Relaxed surfaces of PtMnI4 (P42/mcm)

Miller indices refer to the conventional cell with roughly a = 5.8 Å, c = 15.2 Å. A slab's termination, or an adsorbate's site, needn't be the most stable one. Unless it was free, the lattice is the bulk crystal's, which may come from another functional.

A (100) slab (32 I, 8 Mn and 8 Pt atoms), relaxed in r2SCAN+rVV10+U:
48
Lattice="11.6 0 0 0 14.7802 0 0 0 22.7993" pbc="T T F"
I 4.704 1.787 7.074
I 10.504 1.787 7.074
I 1.096 5.604 7.074
I 6.896 5.604 7.074
I 1.096 9.177 7.074
I 6.896 9.177 7.074
I 4.704 12.994 7.074
I 10.504 12.994 7.074
Pt 0.183 0 8.506
Pt 5.983 0 8.506
Pt 5.617 7.39 8.506
Pt 11.417 7.39 8.506
Mn 0 3.695 8.642
Mn 5.8 3.695 8.642
Mn 0 11.085 8.642
Mn 5.8 11.085 8.642
I 1.485 1.821 9.901
I 7.285 1.821 9.901
I 4.315 5.569 9.901
I 10.115 5.569 9.901
I 4.315 9.212 9.901
I 10.115 9.212 9.901
I 1.485 12.959 9.901
I 7.285 12.959 9.901
I 4.315 1.821 12.898
I 10.115 1.821 12.898
I 1.485 5.569 12.898
I 7.285 5.569 12.898
I 1.485 9.212 12.898
I 7.285 9.212 12.898
I 4.315 12.959 12.898
I 10.115 12.959 12.898
Mn 0 3.695 14.157
Mn 5.8 3.695 14.157
Mn 0 11.085 14.157
Mn 5.8 11.085 14.157
Pt 5.617 0 14.294
Pt 11.417 0 14.294
Pt 0.183 7.39 14.294
Pt 5.983 7.39 14.294
I 1.096 1.787 15.726
I 6.896 1.787 15.726
I 4.704 5.604 15.726
I 10.504 5.604 15.726
I 4.704 9.177 15.726
I 10.504 9.177 15.726
I 1.096 12.994 15.726
I 6.896 12.994 15.726

A (110) slab (32 I, 8 Mn and 8 Pt atoms), relaxed in r2SCAN+rVV10+U:
48
Lattice="8.2025 0 0 0 14.7802 0 0 0 30.4293" pbc="T T F"
I 0 5.627 8.061
I 0 9.153 8.061
I 1.892 1.825 9.023
I 6.31 1.825 9.023
I 1.892 12.955 9.023
I 6.31 12.955 9.023
Pt 0 0 9.072
Mn 0 3.602 9.864
Mn 0 11.178 9.864
Pt 0 7.39 9.983
I 4.101 5.531 10.529
I 4.101 9.249 10.529
I 0 5.498 11.843
I 0 9.282 11.843
Pt 4.101 7.39 12.416
Mn 4.101 3.653 12.495
Mn 4.101 11.127 12.495
Pt 4.101 0 13.106
I 2.198 1.818 13.131
I 6.005 1.818 13.131
I 2.198 12.962 13.131
I 6.005 12.962 13.131
I 4.101 5.623 14.346
I 4.101 9.157 14.346
I 0 5.623 16.083
I 0 9.157 16.083
Pt 0 0 17.324
I 1.903 1.818 17.299
I 6.299 1.818 17.299
I 1.903 12.963 17.299
I 6.299 12.963 17.299
Mn 0 3.653 17.934
Mn 0 11.127 17.934
Pt 0 7.39 18.014
I 4.101 5.498 18.586
I 4.101 9.282 18.586
I 0 5.531 19.9
I 0 9.249 19.9
Pt 4.101 7.39 20.446
Mn 4.101 3.602 20.565
Mn 4.101 11.178 20.565
Pt 4.101 0 21.357
I 2.209 1.825 21.407
I 5.993 1.825 21.407
I 2.209 12.955 21.407
I 5.993 12.955 21.407
I 4.101 5.627 22.368
I 4.101 9.153 22.368
